Relaxed surfaces of ZrAs2 (P4/nmm)

Miller indices refer to the conventional cell with roughly a = 3.8 Å, c = 8.1 Å. A slab's termination, or an adsorbate's site, needn't be the most stable one. Unless it was free, the lattice is the bulk crystal's, which may come from another functional.

A (001) slab (8 As and 4 Zr atoms), relaxed in r2SCAN:
12
Lattice="3.7645 0 0 0 3.7645 0 0 0 29.3667" pbc="T T F"
As 2.823 2.823 7.495
Zr 0.941 0.941 8.417
As 2.823 0.941 10.595
As 0.941 2.823 10.595
Zr 2.823 2.823 12.781
As 0.941 0.941 13.711
As 2.823 2.823 15.656
Zr 0.941 0.941 16.586
As 2.823 0.941 18.772
As 0.941 2.823 18.772
Zr 2.823 2.823 20.95
As 0.941 0.941 21.872

A (111) slab (20 As and 10 Zr atoms), relaxed in r2SCAN:
30
Lattice="5.3238 0 0 2.6619 8.5887 0 0 0 26.2945" pbc="T T F"
As 2.662 2.33 7.688
Zr 5.324 1.692 7.89
As 4.094 7.815 7.927
As 6.554 7.815 7.927
As 5.324 4.475 8.385
Zr 2.662 5.209 8.774
Zr 2.662 0.812 10.077
As 5.324 1.667 10.459
As 3.98 6.951 10.532
As 6.668 6.951 10.532
As 2.662 3.561 10.918
Zr 5.324 4.451 11.188
Zr 2.662 8.557 12.593
As 2.662 0.881 12.873
As 3.994 6.114 13.147
As 6.654 6.114 13.147
As 5.324 2.757 13.421
Zr 2.662 3.67 13.702
Zr 5.324 7.776 15.107
As 5.324 0.078 15.376
As 2.662 1.972 15.835
As 3.98 5.276 15.763
As 6.668 5.276 15.763
Zr 5.324 2.826 16.218
Zr 2.662 7.018 17.52
As 5.324 7.753 17.909
Zr 2.662 1.947 18.404
As 4.094 4.413 18.367
As 6.554 4.413 18.367
As 5.324 1.308 18.606

A (110) slab (40 As and 20 Zr atoms), relaxed in r2SCAN:
60
Lattice="8.1657 0 0 0 10.6477 0 0 0 28.3096" pbc="T T F"
As 7.593 3.869 7.548
As 7.598 1.421 7.588
As 2.812 0.018 8.643
As 2.825 5.315 8.65
As 5.171 7.985 8.731
Zr 1.796 2.668 8.8
Zr 5.607 5.338 9.112
Zr 2.453 7.992 9.096
Zr 5.573 10.626 9.122
As 4.688 2.666 9.268
As 8.07 6.701 9.91
As 8.056 9.284 9.964
As 7.943 1.303 10.1
As 7.941 4.033 10.078
As 3.002 2.669 11.221
Zr 2.114 0.005 11.418
Zr 2.105 5.335 11.41
Zr 5.943 7.983 11.527
As 3.079 7.991 11.588
Zr 5.938 2.658 11.651
As 4.975 5.345 11.661
As 4.971 10.623 11.677
As 8.104 6.651 12.748
As 8.157 3.977 12.803
As 8.137 9.321 12.769
As 0.013 1.34 12.863
As 3.113 0.006 14.078
Zr 2.194 2.663 14.12
As 3.115 5.329 14.052
Zr 2.132 7.996 14.123
Zr 5.972 5.323 14.19
As 5.053 7.98 14.232
Zr 6.034 10.637 14.187
As 5.05 2.657 14.257
As 8.153 6.646 15.446
As 0.008 4.009 15.506
As 0.029 9.312 15.541
As 0.061 1.335 15.562
As 3.19 2.641 16.649
As 3.195 8.01 16.633
Zr 2.228 5.328 16.658
As 5.087 10.643 16.722
Zr 2.223 0.002 16.783
Zr 6.06 2.65 16.9
Zr 6.052 7.981 16.891
As 5.164 5.316 17.088
As 0.225 3.953 18.231
As 0.223 6.683 18.21
As 0.109 9.35 18.346
As 0.096 1.285 18.4
As 3.478 5.319 19.041
Zr 2.559 2.648 19.197
Zr 2.593 8.007 19.187
Zr 5.712 10.641 19.213
Zr 6.37 5.318 19.51
As 2.995 0.001 19.579
As 5.341 2.671 19.659
As 5.353 7.968 19.666
As 0.567 6.565 20.722
As 0.572 4.117 20.761
